Relaxed structures from a DFT study of a Ga dangling bond (backed by three N) near the interface of SiO2 on the polar faces of Al0.25Ga0.75N

They can include metastable forms and reference structures, such as a clean host or a free molecule. Learned potentials proposed many of the starting structures, and made any amorphous part.

A periodic cell (Al40Ga118H11N150O146Si66, charge -1), relaxed in HSE06:
531
Lattice="11.0371 11.4701 0 -11.9201 11.4701 0 0.8757 -0.6175 24.9292" pbc="T T T"
N -2.983 7.177 0.495
N -9.176 8.837 0.452
N 2.303 8.835 0.455
N -3.424 18.648 0.486
N -6.854 11.061 0.597
N 4.625 11.06 0.598
N -2.075 4.155 0.693
N 3.296 5.713 0.728
N 0.163 6.442 0.717
N -6.054 7.931 0.695
N 5.424 7.929 0.695
N -2.516 15.625 0.687
N -5.679 16.36 0.749
N 2.855 17.183 0.724
N -0.278 17.913 0.711
N 5.799 16.36 0.752
N -1.163 21.033 0.847
N -1.106 1.132 0.938
N 1.035 3.391 0.86
N -0.721 9.562 0.852
N -3.694 10.319 0.855
N 7.785 10.319 0.852
N -10.037 11.883 0.875
N 1.443 11.88 0.875
N -1.547 12.602 0.936
N -4.696 13.372 0.876
N 6.784 13.372 0.878
N 0.595 14.859 0.854
N -7.785 14.162 0.961
N 3.695 14.16 0.959
Ga -1.183 7.71 1.242
Ga -7.384 9.298 1.224
Ga 4.096 9.297 1.226
Ga -1.624 19.182 1.236
Ga -0.323 4.695 1.35
Ga -3.449 5.405 1.258
Ga 1.924 7.03 1.277
Ga -4.258 8.51 1.315
Ga 7.222 8.509 1.312
Al -10.425 10.063 1.288
Al 1.055 10.061 1.289
Ga -8.174 12.315 1.325
Ga 3.306 12.314 1.324
Ga -0.764 16.166 1.343
Ga -3.89 16.877 1.253
Ga 1.481 18.5 1.272
Ga -2.466 2.391 1.416
Ga 2.789 3.97 1.436
Al 5.021 6.17 1.383
Al -1.99 10.853 1.443
Al 9.489 10.852 1.443
Ga -5.126 11.553 1.361
Ga 6.353 11.552 1.36
Ga -2.908 13.862 1.412
Ga 2.348 15.439 1.43
Al 4.579 17.641 1.381
Al 0.593 1.652 1.467
Al 0.152 13.122 1.464
Ga -6.01 14.639 1.508
Ga 5.468 14.638 1.51
N -3.443 5.45 3.244
N -1.204 7.72 3.217
N -7.37 9.227 3.22
N 4.108 9.226 3.223
N 1.105 9.981 3.204
N -3.885 16.921 3.237
N -1.646 19.19 3.209
N 0.662 21.453 3.2
N 0.628 1.644 3.326
N -0.309 4.69 3.291
N 5.007 6.218 3.28
N 1.974 7.012 3.26
N -4.318 8.484 3.26
N 7.161 8.483 3.256
N -2.033 10.794 3.312
N 9.445 10.794 3.312
N -5.146 11.558 3.306
N 6.333 11.558 3.305
N -8.192 12.324 3.291
N 3.287 12.325 3.291
N 0.187 13.113 3.323
N -0.75 16.16 3.283
N 4.567 17.689 3.278
N 1.532 18.483 3.252
N 2.809 3.998 3.366
N -2.946 13.875 3.35
N 8.533 13.876 3.354
N -6.01 14.676 3.416
N 5.469 14.676 3.418
N 2.368 15.468 3.359
Ga -2.087 4.21 3.93
Al 3.265 5.749 3.915
Ga 0.166 6.481 3.88
Ga -2.965 7.222 3.898
Al -6.055 7.988 3.869
Al 5.427 7.987 3.87
Al 2.387 8.758 3.887
Ga -0.695 9.5 3.865
Ga -3.818 10.274 3.919
Ga 7.661 10.272 3.919
Ga -6.904 11.019 3.924
Ga 4.575 11.02 3.924
Ga -9.969 11.796 3.881
Ga 1.51 11.798 3.88
Ga -1.595 12.595 3.93
Ga 9.884 12.592 3.932
Ga 0.59 14.908 3.946
Ga -2.529 15.682 3.924
Al -5.597 16.447 3.925
Al 5.878 16.447 3.926
Al 2.822 17.219 3.908
Ga -0.277 17.952 3.875
Ga -3.405 18.692 3.897
Al 1.944 20.229 3.882
Ga -1.137 20.968 3.865
Ga 1.031 3.435 3.952
Ga -4.709 13.344 3.972
Ga 6.769 13.342 3.974
Ga -7.796 14.125 3.953
Ga 3.68 14.127 3.952
N 3.235 5.755 5.813
N -2.955 7.247 5.847
N -6.063 8.026 5.777
N 5.418 8.026 5.777
N 2.406 8.738 5.81
N -0.703 9.512 5.809
N -9.982 11.809 5.821
N 1.498 11.809 5.821
N -5.593 16.444 5.815
N 5.884 16.445 5.818
N 2.794 17.225 5.803
N -0.254 17.922 5.838
N -3.395 18.717 5.841
N 1.966 20.211 5.798
N -1.145 20.981 5.806
N 0.996 3.443 5.879
N -2.038 4.215 5.873
N 0.187 6.451 5.85
N -3.855 10.309 5.872
N 7.622 10.308 5.868
N -6.88 11.007 5.884
N 4.598 11.008 5.884
N -1.601 12.582 5.86
N 9.878 12.583 5.862
N -4.729 13.309 5.902
N 6.749 13.309 5.904
N -7.805 14.118 5.888
N 3.672 14.121 5.887
N 0.557 14.913 5.87
N -2.48 15.685 5.863
Al 1.93 6.981 6.422
Ga -2.047 10.782 6.446
Ga 9.431 10.778 6.447
Al -0.737 16.167 6.446
Al 1.488 18.455 6.412
Ga 0.617 1.618 6.474
Ga 2.782 3.958 6.458
Al -0.295 4.695 6.454
Ga -3.4 5.464 6.518
Ga 5.016 6.248 6.504
Ga -1.175 7.743 6.458
Ga -4.306 8.507 6.497
Ga 7.181 8.505 6.504
Al -7.338 9.252 6.451
Al 4.147 9.252 6.451
Ga 1.058 10.031 6.451
Al -5.155 11.558 6.483
Al 6.326 11.555 6.485
Ga -8.223 12.309 6.482
Ga 3.258 12.312 6.48
Ga 0.175 13.095 6.468
Ga -2.937 13.87 6.455
Ga 8.541 13.866 6.458
Ga -6.021 14.66 6.491
Ga 5.455 14.658 6.49
Ga 2.338 15.435 6.459
Ga -3.837 16.938 6.522
Ga 4.566 17.718 6.506
Ga -1.616 19.211 6.468
Ga 0.616 21.498 6.456
N -0.296 4.665 8.335
N 1.931 6.959 8.322
N -0.74 16.126 8.315
N 1.498 18.436 8.297
N 0.649 1.574 8.413
N 2.811 3.917 8.389
N -1.202 7.769 8.402
N -7.299 9.229 8.361
N 4.181 9.23 8.361
N 1.067 10.091 8.412
N -2.04 10.766 8.379
N 9.431 10.768 8.372
N -5.16 11.577 8.375
N 6.316 11.579 8.376
N -8.25 12.353 8.432
N 3.23 12.356 8.431
N 0.207 13.045 8.406
N -2.944 13.851 8.369
N 8.534 13.857 8.373
N -6.055 14.698 8.441
N 5.423 14.7 8.44
N 2.369 15.397 8.39
N -1.64 19.233 8.401
N 0.629 21.558 8.408
N -3.445 5.444 8.467
N 5.063 6.245 8.493
N -4.344 8.481 8.458
N 7.139 8.481 8.458
N -3.882 16.914 8.463
N 4.617 17.717 8.496
Ga 0.118 6.46 8.933
Ga 2.386 8.76 8.907
Al -7.803 14.144 8.94
Al 3.672 14.153 8.937
Ga -0.313 17.925 8.946
Ga 1.936 20.221 8.919
Ga 1.033 3.385 9.034
Ga -2.065 4.164 9.017
Ga 3.283 5.681 9.028
Ga -3.822 10.283 8.996
Ga 7.657 10.278 9
Ga -6.918 11.036 9.019
Ga 4.563 11.04 9.021
Al -9.969 11.827 9.046
Al 1.511 11.838 9.035
Ga -1.611 12.574 8.966
Ga 9.865 12.566 8.97
Ga -4.711 13.38 9.02
Ga 6.765 13.379 9.021
Ga 0.587 14.865 9.03
Ga -2.503 15.638 9.011
Ga 2.82 17.17 9.042
Ga -2.966 7.239 9.101
Al -6.058 8.008 9.15
Ga -0.702 9.536 9.067
Al -5.592 16.424 9.141
Al 5.875 16.424 9.136
Ga -3.391 18.709 9.149
Ga -1.149 20.998 9.083
Al 5.433 8.006 9.155
N 2.354 8.686 10.84
N -7.835 14.188 10.775
N 3.644 14.195 10.773
N -0.238 17.881 10.825
N -2.048 4.112 10.927
N 0.155 6.485 10.854
N -3.784 10.29 10.912
N 7.683 10.296 10.917
N -1.621 12.584 10.867
N 9.846 12.607 10.869
N -2.491 15.569 10.915
N 1.92 20.155 10.853
N 0.991 3.307 10.977
N 3.202 5.719 11.008
N -2.943 7.243 11.04
N -6.943 11.021 11.002
N 4.525 11.021 11.01
N 1.545 11.847 10.983
N -9.928 11.853 10.997
N -4.665 13.38 10.967
N 6.808 13.386 10.966
N 0.557 14.758 10.968
N 2.773 17.204 11.027
N -1.095 21.105 11.034
N -6.128 8.08 11.138
N 5.329 8.081 11.139
N -0.655 9.576 11.063
N -5.615 16.389 11.096
N 5.875 16.402 11.096
N -3.425 18.697 11.064
Al 1.877 6.95 11.158
Al 1.416 18.422 11.228
Al 0.542 1.531 11.546
Ga -0.281 4.67 11.516
Ga -2.046 10.832 11.526
Ga 9.432 10.832 11.505
Ga -5.128 11.582 11.51
Ga 6.35 11.582 11.518
Ga -8.128 12.457 11.472
Ga 3.348 12.465 11.463
Al 0.107 13.006 11.541
Al -2.897 13.845 11.543
Al 8.574 13.844 11.546
Ga -0.719 16.144 11.491
Ga 2.75 3.887 11.641
Al 3.939 9.327 11.645
Ga 1.171 10.043 11.55
Ga -6.1 14.549 11.573
Ga 5.376 14.552 11.574
Ga 2.298 15.369 11.639
Ga 0.704 21.5 11.55
Ga -3.319 5.409 11.66
Ga -1.146 7.736 11.726
Ga -4.261 8.543 11.677
Ga 7.233 8.528 11.684
Al -7.537 9.334 11.656
Ga -3.751 16.891 11.66
Ga 4.981 6.217 11.787
Ga 4.531 17.689 11.797
Ga -1.478 19.244 12.108
O -6.835 13.468 13.034
O 4.643 13.484 13.037
O -8.704 9.719 13.122
O 2.68 9.705 13.105
O 0.22 0.966 13.166
H 2.799 3.786 13.166
H -0.933 7.853 13.245
O -0.198 12.409 13.157
O -2.597 13.6 13.233
O 8.861 13.619 13.24
H 2.359 15.245 13.163
O -0.102 5.157 13.25
O -4.981 11.393 13.28
O 6.484 11.422 13.291
O -0.551 16.528 13.254
O -2.788 5.265 13.379
O -3.941 8.919 13.444
O -3.254 16.639 13.383
O 7.489 8.936 13.455
O 4.968 6.064 13.62
O 4.547 17.533 13.63
O -2.386 11.04 13.707
O 9.063 11.058 13.742
Si -1.611 12.551 13.934
Si 9.841 12.56 13.942
Si -3.966 10.413 14.022
Si 7.486 10.427 14.033
Si -1.399 5.248 14.184
Si -1.854 16.672 14.169
Si -6.709 13.738 14.642
Si 4.768 13.752 14.644
O 3.279 7.702 14.687
Si -8.433 9.263 14.697
Si 2.996 9.278 14.688
O 2.832 19.149 14.692
O -5.537 14.876 14.796
O 5.933 14.9 14.796
O 4.361 10.078 14.927
Si 4.146 6.356 14.969
O -7.04 10 14.979
Si 3.711 17.815 14.974
O -1.851 18.012 15.126
O -1.305 4.019 15.225
O 3.008 5.222 15.241
O -1.394 6.56 15.175
O -8.181 14.177 15.152
O 3.29 14.17 15.155
O 2.575 16.679 15.241
O -1.761 15.478 15.258
O -0.853 1.471 15.475
O -1.279 12.924 15.469
O -4.515 10.498 15.553
O 6.908 10.484 15.558
O -6.309 12.474 15.553
O 5.178 12.502 15.568
O 1.165 3.233 15.682
O 0.72 14.695 15.693
Si 2.697 3.743 15.818
O 1.858 9.549 15.809
O -9.57 9.562 15.817
Si 2.252 15.207 15.823
O -3.724 5.584 15.912
Si -6.062 10.917 15.868
Si 5.369 10.931 15.855
O -4.171 17.046 15.907
Si -0.402 2.955 15.998
Si -0.846 14.412 16.007
Si -4.79 15.53 16.081
Si 6.687 15.539 16.085
O -6.416 6.549 16.344
O 5.059 6.557 16.335
Si -2.532 6.663 16.297
Si -2.967 18.125 16.267
O -2.846 8.257 16.547
O 8.654 8.253 16.516
O -0.982 21.118 16.648
O -0.573 9.657 16.671
O 7.712 14.477 16.738
O -3.776 14.464 16.753
Si 0.96 9.394 17.163
O -5.977 15.723 17.172
O 5.509 15.722 17.186
Si 0.547 20.864 17.152
Si 9.489 9.38 17.342
O 2.978 3.788 17.388
Si -2.018 9.387 17.375
O -6.503 10.59 17.38
O 4.893 10.58 17.353
O 2.536 15.255 17.393
O -0.84 3.052 17.568
O 8.625 10.729 17.623
O -1.283 14.49 17.578
Si 5.602 5.753 17.668
O -2.007 6.171 17.749
O -2.885 10.73 17.671
Si 5.159 17.22 17.68
O -2.443 17.64 17.724
O 1.074 7.939 17.919
O 0.656 19.41 17.913
Si -2.392 2.958 18.07
Si -2.836 14.423 18.081
O -10.032 10.538 18.23
O 1.438 10.536 18.231
O -4.551 6.268 18.511
O 6.93 6.271 18.495
Si 3.138 4.609 18.744
O 4.397 5.631 18.728
Si 2.693 16.076 18.75
O 3.953 17.098 18.738
O -2.032 20.376 18.843
Si -3.039 5.766 18.929
O -1.605 8.905 18.869
Si -6.519 11.021 18.931
Si 4.945 11.011 18.906
Si 8.045 11.499 18.948
O 8.452 13.048 18.863
O -3.03 13.056 18.897
Si -3.475 17.244 18.908
O 1.836 5.542 18.972
Si -3.439 11.509 19.002
O 1.393 17.01 18.976
O -2.879 4.154 19.067
O -7.419 12.362 19.117
O 4.064 12.36 19.124
O -3.315 15.634 19.062
O 6.474 11.391 19.167
Si 1.388 7.065 19.274
O -5.005 11.413 19.255
Si 0.953 18.537 19.272
O 3.395 3.429 19.806
O -7.02 9.732 19.799
O 4.464 9.727 19.793
Si -10.224 11.092 19.752
Si 1.257 11.092 19.756
O 2.953 14.896 19.811
O 2.115 1.169 19.965
O 2.616 7.81 20.01
O 1.673 12.639 19.962
O 2.181 19.276 20.015
Si -8.326 13.323 20.075
Si 3.153 13.32 20.077
Si -1.508 9.835 20.2
Si 9.966 9.837 20.174
O -0.27 10.858 20.186
O 11.202 10.866 20.171
O -2.558 6.483 20.29
O 0.109 6.884 20.276
O -2.793 10.788 20.303
O 8.674 10.781 20.258
O -2.997 17.964 20.268
O -0.33 18.366 20.269
Si -8.201 9.102 20.718
Si 3.281 9.101 20.715
O -9.331 10.254 20.802
O 2.159 10.259 20.801
Si -1.726 18.597 21.046
Si -1.282 7.118 21.059
O -1.415 8.709 21.333
O -1.868 20.188 21.315
O -7.572 13.362 21.498
O 3.904 13.36 21.503
O -6.131 11.218 22.11
O 5.356 11.219 22.104
O -7.835 8.659 22.243
O 3.644 8.653 22.239
O -1.378 6.46 22.569
Si -6.673 12.634 22.601
Si 4.807 12.632 22.601
O -1.826 17.936 22.554
O 5.362 4.205 23.233
O -5.325 8.638 23.176
O 6.148 8.638 23.178
O 4.923 15.675 23.231
O 0.003 4.287 23.297
O 1.57 7.31 23.259
O -0.441 15.763 23.291
O 2.326 16.178 23.348
O 1.126 18.785 23.257
O -1.262 1.923 23.388
O -2.693 4.101 23.394
O 2.766 4.704 23.354
O -4.073 6.259 23.407
O 7.403 6.261 23.403
O -5.483 13.418 23.376
O -1.698 13.394 23.382
O 5.995 13.417 23.378
O -3.135 15.57 23.389
O 1.552 0.875 23.518
Ga -5.454 10.375 23.542
Ga 6.026 10.376 23.54
O 1.114 12.339 23.516
O 4.682 6.615 23.557
O -2.74 8.331 23.578
O 8.736 8.335 23.571
Si 2.713 8.376 23.559
O -1.139 10.349 23.64
O 10.341 10.35 23.637
O -3.71 10.906 23.588
O 7.769 10.908 23.587
O 4.244 18.086 23.554
Si 2.268 19.851 23.56
Ga 1.204 5.57 23.694
Si -2.518 6.747 23.686
O -9.455 9.867 23.682
O 2.026 9.861 23.681
O -7.792 12.137 23.741
O 3.691 12.127 23.74
Ga -4.897 15.19 23.732
Ga 6.582 15.19 23.733
Ga 0.763 17.043 23.689
Si -2.961 18.22 23.677
Si -1.263 3.464 23.807
Si -1.704 14.936 23.801
Ga -0.193 0.592 23.89
Si 4.214 5.08 23.858
Si -5.321 7.237 23.851
Si 6.155 7.237 23.851
Ga -0.633 12.062 23.888
Si 3.774 16.551 23.854
Si -2.609 9.855 24.017
Si 8.87 9.856 24.015
Si -9.195 11.417 24.049
Si 2.286 11.411 24.048
H 1.939 2.754 24.766
H 0.101 9.042 24.762
H -3.859 12.723 24.782
H 7.622 12.724 24.784
H 1.498 14.221 24.76
H -0.342 20.516 24.758
H -6.817 13.579 24.878
H 4.667 13.576 24.876
